Relaxed structures from a DFT study of one Ru atom on free-standing monolayer 1H-WSe2 with O in place of one Se of the upper face

They can include metastable forms and reference structures, such as a clean host or a free molecule. Learned potentials proposed many of the starting structures, and made any amorphous part.

A slab (ORuSe53W27, net moment 2 μB), relaxed in r2SCAN+rVV10:
82
Lattice="14.8463 8.5715 0 -14.8463 8.5715 0 0 0 17" pbc="T T F"
Se -14.622 8.545 6.637
Se -1.592 3.02 6.847
Se -3.261 5.862 6.838
Se 7.982 8.434 6.806
Se -11.315 8.493 6.754
Se 11.249 8.453 6.81
Se 1.738 2.83 6.883
Se 6.52 5.636 6.91
Se -6.521 5.671 6.918
Se 3.283 5.7 6.905
Se 9.82 5.669 6.923
Se 0.037 5.803 6.878
Se -8.144 8.532 6.898
Se 4.858 8.542 6.923
Se -4.903 8.603 6.928
Se -1.622 8.637 6.927
Se 1.637 8.607 6.919
Se -9.861 11.391 6.886
Se -6.583 11.405 6.909
Se 3.316 11.428 6.902
Se 6.625 11.383 6.92
Se -3.269 11.473 6.929
Se 0.011 11.477 6.912
Se 5.046 14.225 6.881
Se 1.706 14.269 6.867
Se -1.626 14.362 6.892
Se 9.977 11.336 6.995
Ru -0.669 1.292 8.418
W -12.941 9.324 8.421
W 0.051 3.925 8.537
W -11.443 6.657 8.508
W -9.822 9.468 8.541
W 11.86 10.127 8.541
W 0.099 15.364 8.473
W 3.341 3.777 8.552
W -3.222 4.112 8.578
W -8.175 6.63 8.566
W 4.899 6.627 8.589
W 8.116 6.612 8.584
W -4.897 6.69 8.591
W -1.618 6.723 8.587
W 1.658 6.693 8.582
W 9.487 9.216 8.575
W -6.557 9.521 8.587
W 3.264 9.544 8.59
W 6.509 9.463 8.59
W -3.266 9.572 8.597
W 0.014 9.583 8.591
W -8.252 12.319 8.579
W 4.979 12.348 8.571
W 8.278 12.34 8.584
W -4.962 12.363 8.587
W 1.682 12.403 8.563
W -1.613 12.467 8.575
W -3.346 15.204 8.554
O -14.448 8.516 9.515
Se 1.685 2.717 10.129
Se -1.553 2.929 10.244
Se -9.849 5.69 10.216
Se -6.543 5.676 10.245
Se 3.271 5.662 10.247
Se 9.844 5.687 10.229
Se -11.439 8.504 10.229
Se -8.192 8.533 10.236
Se 9.983 11.33 10.158
Se -9.892 11.363 10.23
Se 6.614 11.398 10.246
Se -3.257 11.495 10.25
Se 0.022 11.506 10.245
Se 1.683 14.366 10.174
Se -1.569 14.451 10.187
Se 6.522 5.627 10.261
Se -3.254 5.844 10.338
Se 0.04 5.751 10.261
Se 4.858 8.541 10.26
Se 11.3 8.465 10.285
Se -4.913 8.602 10.259
Se -1.616 8.631 10.261
Se 1.636 8.599 10.26
Se -6.592 11.408 10.263
Se 3.307 11.458 10.252
Se 8 8.437 10.363

A slab (ORuSe53W27, net moment 2 μB), relaxed in r2SCAN+rVV10:
82
Lattice="14.8463 8.5715 0 -14.8463 8.5715 0 0 0 17" pbc="T T F"
Se -14.395 8.314 6.365
Se -11.352 8.53 6.855
Se 1.785 14.141 6.855
Se 1.628 2.887 6.954
Se -9.766 5.64 6.974
Se 3.281 5.698 7.049
Se -8.162 8.541 7.013
Se 1.652 8.571 7.048
Se -9.883 11.42 6.999
Se -6.595 11.431 7.048
Se 0.017 11.425 6.999
Se 3.37 11.373 7.013
Se -3.292 11.456 7.05
Se -1.684 14.293 6.954
Se -1.63 2.954 7.094
Se -6.506 5.657 7.103
Se 6.562 5.679 7.069
Se 9.849 5.705 7.091
Se -0.014 5.764 7.091
Se -3.28 5.852 7.054
Se 4.934 8.535 7.083
Se 8.14 8.49 7.054
Se 11.475 8.51 7.094
Se -4.923 8.607 7.083
Se -1.635 8.624 7.069
Se 6.696 11.38 7.103
Se -4.79 2.768 7.351
Ru -1.112 0.645 8.074
W -13.153 9.367 8.374
W 0.16 15.283 8.374
W -11.471 6.625 8.54
W -9.851 9.496 8.635
W 1.699 12.358 8.635
W 3.282 3.743 8.662
W 0.004 3.836 8.734
W -8.196 6.648 8.695
W 4.914 6.617 8.739
W 1.655 6.681 8.727
W -6.593 9.541 8.72
W 3.289 9.514 8.72
W -3.272 9.582 8.739
W 0.024 9.568 8.712
W -8.272 12.342 8.712
W 4.993 12.349 8.695
W -4.957 12.373 8.727
W -1.598 12.433 8.662
W -3.318 15.225 8.734
W -6.57 3.795 8.822
W 8.164 6.627 8.773
W -4.922 6.727 8.778
W -1.655 6.763 8.773
W 6.561 9.474 8.778
W -3.203 4.189 8.891
W 9.619 9.255 8.891
W -2.886 1.669 9.088
O -14.625 8.446 9.362
Se 1.603 2.63 10.226
Se -11.592 8.525 10.191
Se -1.474 14.444 10.226
Se 1.669 14.352 10.191
Se -9.904 5.72 10.309
Se -9.938 11.359 10.342
Se 0.042 11.503 10.342
Se 3.261 5.624 10.374
Se 6.528 5.629 10.416
Se -6.595 5.74 10.429
Se 0.031 5.757 10.397
Se 4.873 8.528 10.41
Se -8.258 8.558 10.356
Se 1.646 8.591 10.393
Se -4.947 8.662 10.41
Se -1.609 8.678 10.416
Se -6.615 11.425 10.393
Se 3.308 11.447 10.356
Se 6.58 11.416 10.429
Se -3.238 11.51 10.374
Se -4.968 14.242 10.397
Se -4.921 2.844 10.502
Se -1.611 3.13 10.635
Se -3.298 5.976 10.572
Se 8.024 8.443 10.572
Se 11.333 8.406 10.635

A slab (ORuSe53W27), relaxed in r2SCAN+rVV10:
82
Lattice="14.8463 8.5715 0 -14.8463 8.5715 0 0 0 17" pbc="T T F"
Se -0.059 0.141 6.429
Se -1.708 2.961 6.579
Se 11.48 8.582 6.589
Se -1.663 14.246 6.636
Se -4.992 2.889 6.662
Se 1.667 2.861 6.654
Se -6.628 5.739 6.747
Se 3.294 5.687 6.715
Se 6.589 5.675 6.711
Se -3.33 5.775 6.682
Se -0.009 5.755 6.67
Se 4.95 8.542 6.709
Se -4.968 8.605 6.747
Se -1.655 8.612 6.73
Se 1.641 8.581 6.73
Se 8.22 8.556 6.678
Se -6.606 11.41 6.748
Se 6.578 11.43 6.742
Se -4.967 14.264 6.683
Se -8.296 8.56 6.796
Se -9.914 11.372 6.756
Se -3.263 11.449 6.764
Se 3.314 11.428 6.798
Se 0.054 11.454 6.798
Se 4.911 14.277 6.844
Se -11.613 8.453 6.913
Se 1.642 14.293 7.007
W -1.689 1.035 8.176
W -0.186 15.551 8.224
W 1.45 1.005 8.329
W -3.322 3.843 8.312
W -0.022 3.82 8.296
W 11.549 6.684 8.303
W 9.891 9.535 8.308
W -6.593 3.807 8.382
W 3.27 3.78 8.387
W 4.951 6.635 8.376
W -4.95 6.687 8.392
W -1.662 6.679 8.359
W 1.638 6.655 8.367
W 8.249 6.657 8.356
W -6.615 9.523 8.432
W -3.3 9.538 8.414
W -0.006 9.522 8.419
W 3.325 9.468 8.398
W 6.606 9.495 8.375
W -8.261 12.365 8.403
W -4.947 12.397 8.393
W -1.608 12.425 8.431
W -8.242 6.65 8.463
W -9.934 9.512 8.462
W 1.702 12.281 8.544
W 4.989 12.352 8.475
W 3.392 15.103 8.69
O -0.203 0.267 9.296
Se -1.67 2.846 9.938
Se 11.599 8.618 9.927
Se -4.922 2.846 10
Se 1.552 2.849 10.03
Se -3.293 5.706 10.024
Se -0.022 5.689 10.005
Se 3.281 5.693 10.038
Se 6.611 5.71 10.044
Se 9.929 5.755 10.018
Se 8.287 8.563 10.012
Se -1.591 14.428 10.012
Se 4.92 2.87 10.082
Se -6.548 5.695 10.076
Se 1.649 8.53 10.059
Se 4.981 8.513 10.051
Se -8.26 8.576 10.118
Se -4.946 8.578 10.079
Se -1.659 8.553 10.065
Se 3.397 11.269 10.128
Se -6.595 11.446 10.073
Se -0.024 11.4 10.129
Se 6.665 11.368 10.077
Se -3.29 11.467 10.069
Se -9.729 5.63 10.228
Se -11.654 8.632 10.176
Ru 1.104 15.895 10.194
Se 2.07 13.842 10.571

A slab (ORuSe53W27, net moment 2 μB), relaxed in r2SCAN+rVV10:
82
Lattice="14.8463 8.5715 0 -14.8463 8.5715 0 0 0 17" pbc="T T F"
Se 0.013 0.116 5.821
Se -1.671 2.88 6.099
Se 1.701 2.914 6.081
Se 0.021 5.739 6.136
Se -11.518 8.58 6.114
Se -3.336 11.392 6.101
Se -6.614 5.693 6.203
Se -3.312 5.704 6.165
Se 3.348 5.738 6.176
Se 6.649 5.731 6.206
Se -4.964 8.546 6.179
Se 11.578 8.518 6.163
Se -8.242 8.561 6.187
Se -1.642 8.558 6.168
Se 1.683 8.57 6.195
Se 4.973 8.587 6.229
Se 8.281 8.572 6.223
Se -9.853 11.441 6.167
Se -6.574 11.436 6.196
Se 0.026 11.389 6.197
Se 6.584 11.427 6.233
Se 9.892 11.406 6.192
Se -4.863 14.306 6.217
Se -1.575 14.255 6.164
Se 1.618 14.276 6.192
Se 4.926 14.285 6.212
Se 3.271 11.445 6.253
W -1.528 0.94 7.697
W 1.6 0.972 7.672
W 0.029 15.557 7.699
W -3.285 3.793 7.823
W 0.015 3.806 7.757
W 3.32 3.812 7.812
W -1.644 6.644 7.819
W -11.606 6.712 7.823
W 1.671 6.653 7.836
W -9.908 9.533 7.826
W -3.305 9.508 7.824
W -1.686 12.255 7.802
W -4.95 6.646 7.85
W -8.259 6.668 7.866
W 4.983 6.666 7.872
W 8.306 6.665 7.876
W -6.596 9.518 7.852
W 0.007 9.482 7.856
W 3.305 9.521 7.895
W 6.626 9.523 7.896
W 9.968 9.508 7.859
W -8.222 12.387 7.857
W -4.896 12.374 7.852
W 1.606 12.378 7.932
W 4.928 12.39 7.899
W 8.256 12.369 7.877
W -3.143 15.206 7.856
O 0.053 0.141 8.722
Ru -0.869 14.051 9.34
Se -1.583 2.792 9.43
Se 1.626 2.809 9.419
Se -11.655 8.633 9.445
Se -4.9 2.839 9.52
Se 4.949 2.858 9.497
Se -6.599 5.711 9.53
Se -3.279 5.685 9.498
Se 0.008 5.671 9.469
Se 3.312 5.689 9.507
Se 6.644 5.71 9.536
Se -9.951 5.761 9.521
Se -1.663 8.528 9.498
Se 1.649 8.532 9.531
Se -8.269 8.585 9.514
Se -4.944 8.557 9.508
Se 8.32 8.569 9.541
Se 11.745 8.556 9.465
Se -6.569 11.43 9.515
Se -3.29 11.395 9.52
Se -4.834 14.287 9.515
Se 4.971 8.561 9.552
Se -0.042 11.367 9.563
Se 3.288 11.427 9.573
Se 6.605 11.436 9.554
Se 1.577 14.36 9.571
Se -2.108 14.39 11.179

A slab (ORuSe53W27, net moment 2 μB), relaxed in r2SCAN+rVV10:
82
Lattice="14.8463 8.5715 0 -14.8463 8.5715 0 0 0 17" pbc="T T F"
Se -2.241 14.139 6.6
Se 2.227 14.138 6.601
Se -0.007 11.441 6.827
Se -1.687 8.566 6.942
Se 1.672 8.566 6.942
Se -3.469 11.332 6.89
Se 3.454 11.332 6.89
Se -0.007 17.086 6.878
Se -4.955 2.875 7.041
Se -1.676 2.878 6.976
Se 1.661 2.878 6.976
Se 4.941 2.875 7.041
Se -9.758 5.728 7.025
Se -3.32 5.723 7.013
Se -0.007 5.732 6.976
Se 3.305 5.723 7.013
Se 9.743 5.728 7.025
Se -5.006 8.55 7.029
Se 4.991 8.55 7.03
Se -11.539 8.623 7
Se 11.524 8.623 7
Se -6.666 11.424 7.036
Se 6.652 11.424 7.037
Se -6.582 5.718 7.054
Se 6.567 5.718 7.054
Se -8.263 8.589 7.055
Se 8.248 8.589 7.055
Ru -0.007 14.273 7.27
W -1.826 12.394 8.424
W 1.812 12.394 8.425
W -0.007 9.544 8.547
W -1.591 0.973 8.612
W 1.577 0.973 8.613
W -0.007 3.818 8.635
W -11.494 6.687 8.618
W -1.655 6.689 8.644
W 1.641 6.689 8.644
W 11.48 6.687 8.618
W -3.323 9.527 8.636
W 3.308 9.527 8.636
W -6.584 3.822 8.725
W -3.293 3.826 8.685
W 3.278 3.826 8.684
W 6.57 3.821 8.725
W -8.21 6.689 8.728
W -4.945 6.668 8.71
W 4.93 6.668 8.71
W 8.196 6.689 8.728
W -9.925 9.549 8.707
W -6.623 9.535 8.715
W 6.609 9.535 8.716
W 9.91 9.55 8.707
W -4.986 12.366 8.661
W 4.971 12.366 8.661
W -0.008 15.611 8.993
O -0.007 0.315 9.773
Se -0.007 11.55 10.056
Se -1.621 2.843 10.318
Se 1.606 2.843 10.318
Se -9.904 5.722 10.331
Se -0.007 5.731 10.302
Se 9.89 5.722 10.331
Se -11.638 8.584 10.313
Se -1.619 8.627 10.272
Se 1.604 8.627 10.272
Se 11.624 8.584 10.313
Se -3.273 11.452 10.275
Se 3.259 11.452 10.276
Se -1.702 14.273 10.262
Se 1.687 14.274 10.263
Se -4.919 2.875 10.377
Se 4.905 2.875 10.377
Se -6.578 5.725 10.4
Se -3.264 5.735 10.351
Se 3.249 5.735 10.351
Se 6.564 5.725 10.4
Se -8.277 8.599 10.391
Se -4.933 8.592 10.353
Se 4.919 8.592 10.353
Se 8.262 8.599 10.391
Se -6.604 11.445 10.374
Se 6.589 11.445 10.374

A slab (ORuSe53W27, net moment 4 μB), relaxed in r2SCAN+rVV10:
82
Lattice="14.8463 8.5715 0 -14.8463 8.5715 0 0 0 17" pbc="T T F"
Se 0.433 16.675 6.472
Se -1.851 3.49 6.636
Se 1.683 2.861 6.81
Se 0.011 5.944 6.902
Se -11.364 8.491 6.877
Se 3.309 5.744 7.004
Se -9.861 11.42 6.999
Se 1.72 14.12 7.008
Se -1.672 14.22 7.042
Ru -0.66 1.54 7.079
Se -6.609 5.72 7.104
Se 6.603 5.714 7.075
Se -3.393 5.879 7.056
Se -8.203 8.558 7.077
Se -4.967 8.613 7.12
Se -1.677 8.644 7.091
Se 1.66 8.627 7.081
Se 4.947 8.572 7.088
Se 8.238 8.564 7.099
Se 11.555 8.576 7.093
Se -6.596 11.426 7.094
Se -3.312 11.43 7.113
Se -0.01 11.413 7.1
Se 3.317 11.395 7.099
Se 6.588 11.411 7.098
Se 9.833 11.429 7.056
Se 4.997 14.231 7.059
Se -4.955 14.271 7.095
W -0.065 3.98 8.405
W -13.156 9.325 8.355
W 3.275 3.781 8.591
W -3.38 3.897 8.642
W 0.058 15.206 8.566
W 6.577 3.8 8.727
W -1.646 6.705 8.697
W 1.638 6.675 8.679
W 4.932 6.651 8.725
W -9.914 9.508 8.673
W 9.899 9.538 8.743
W -3.288 15.222 8.747
W 3.312 15.223 8.65
W -8.26 6.664 8.753
W -4.986 6.711 8.783
W 8.245 6.656 8.758
W 13.211 9.228 8.84
W -6.614 9.539 8.778
W -3.315 9.546 8.791
W -0.004 9.529 8.766
W 3.308 9.515 8.771
W 6.585 9.511 8.765
W 1.659 12.339 8.76
W -4.963 12.376 8.773
W -1.648 12.379 8.766
W 4.947 12.364 8.766
W 8.229 12.376 8.76
O 0.087 17.035 9.494
Se 1.499 2.719 10.04
Se -1.623 2.819 10.149
Se 4.857 2.844 10.327
Se -0.007 5.646 10.302
Se 3.25 5.63 10.325
Se -11.669 8.582 10.268
Se 1.63 14.337 10.334
Se -4.924 2.882 10.389
Se -6.627 5.713 10.436
Se -3.288 5.72 10.381
Se 6.57 5.697 10.401
Se 1.647 8.53 10.407
Se 4.941 8.53 10.426
Se -8.309 8.584 10.402
Se -1.65 8.557 10.424
Se 8.25 8.572 10.413
Se -6.642 11.444 10.432
Se -0.002 11.427 10.439
Se 3.301 11.419 10.446
Se 6.593 11.416 10.436
Se -4.943 14.28 10.422
Se -1.563 14.35 10.371
Se 4.906 14.302 10.393
Se 11.463 8.507 10.528
Se -4.972 8.596 10.463
Se -3.301 11.455 10.451

A slab (ORuSe53W27, net moment 2 μB), relaxed in r2SCAN+rVV10:
82
Lattice="14.8463 8.5715 0 -14.8463 8.5715 0 0 0 17" pbc="T T F"
Se -1.527 3.329 6.627
Se 11.206 8.239 6.627
Se -14.807 8.555 6.638
Se -4.938 2.857 6.823
Se -11.506 8.59 6.848
Se 1.66 14.251 6.847
Se 1.673 2.873 6.924
Se 4.959 2.869 6.944
Se -9.878 5.71 6.871
Se -6.584 5.74 6.866
Se -3.297 5.837 6.868
Se 4.919 8.547 6.936
Se 8.148 8.518 6.868
Se -8.228 8.587 6.909
Se -4.937 8.619 6.936
Se 0.001 11.424 6.944
Se 3.301 11.414 6.909
Se 6.589 11.413 6.866
Se -1.646 14.268 6.924
Se 3.306 5.711 6.965
Se 6.58 5.69 6.951
Se 0.069 5.795 6.966
Se -1.632 8.609 6.951
Se 1.658 8.586 6.959
Se -6.601 11.424 6.959
Se -3.287 11.434 6.965
Se -4.979 14.196 6.966
Ru -2.027 1.177 7.371
W -3.239 3.885 8.443
W 9.868 9.444 8.443
W -6.592 3.812 8.497
W -11.546 6.673 8.513
W -8.236 6.665 8.547
W -13.181 9.474 8.483
W 4.962 12.381 8.547
W 0.056 15.259 8.483
W 0.035 3.845 8.596
W 3.305 3.794 8.619
W -4.95 6.69 8.562
W -1.642 6.7 8.598
W 1.687 6.699 8.643
W 4.95 6.656 8.625
W 8.228 6.654 8.598
W -9.892 9.51 8.575
W -6.602 9.522 8.61
W -3.284 9.538 8.625
W 0.015 9.538 8.628
W 3.305 9.538 8.61
W 6.583 9.523 8.562
W -4.953 12.342 8.644
W -8.247 12.371 8.628
W -1.628 12.394 8.619
W 1.67 12.393 8.575
W -3.307 15.2 8.596
W -1.396 0.812 9.389
O -14.596 8.433 9.564
Se -4.896 2.833 10.077
Se 1.637 2.768 10.234
Se -9.902 5.723 10.196
Se -6.592 5.686 10.202
Se -3.314 5.706 10.207
Se -8.259 8.539 10.247
Se -11.58 8.551 10.203
Se 8.254 8.598 10.207
Se 6.632 11.447 10.201
Se 3.327 11.464 10.247
Se 1.657 14.334 10.203
Se -1.573 14.35 10.234
Se 0.02 5.74 10.273
Se 3.313 5.694 10.302
Se 6.604 5.712 10.29
Se -4.949 8.561 10.266
Se -1.639 8.578 10.29
Se 1.671 8.604 10.303
Se 4.964 8.587 10.266
Se -9.899 11.393 10.273
Se -6.61 11.403 10.303
Se -3.269 11.437 10.302
Se 0.036 11.458 10.273
Se -4.955 14.266 10.273
Se -1.67 3.032 10.373
Se 11.391 8.511 10.373
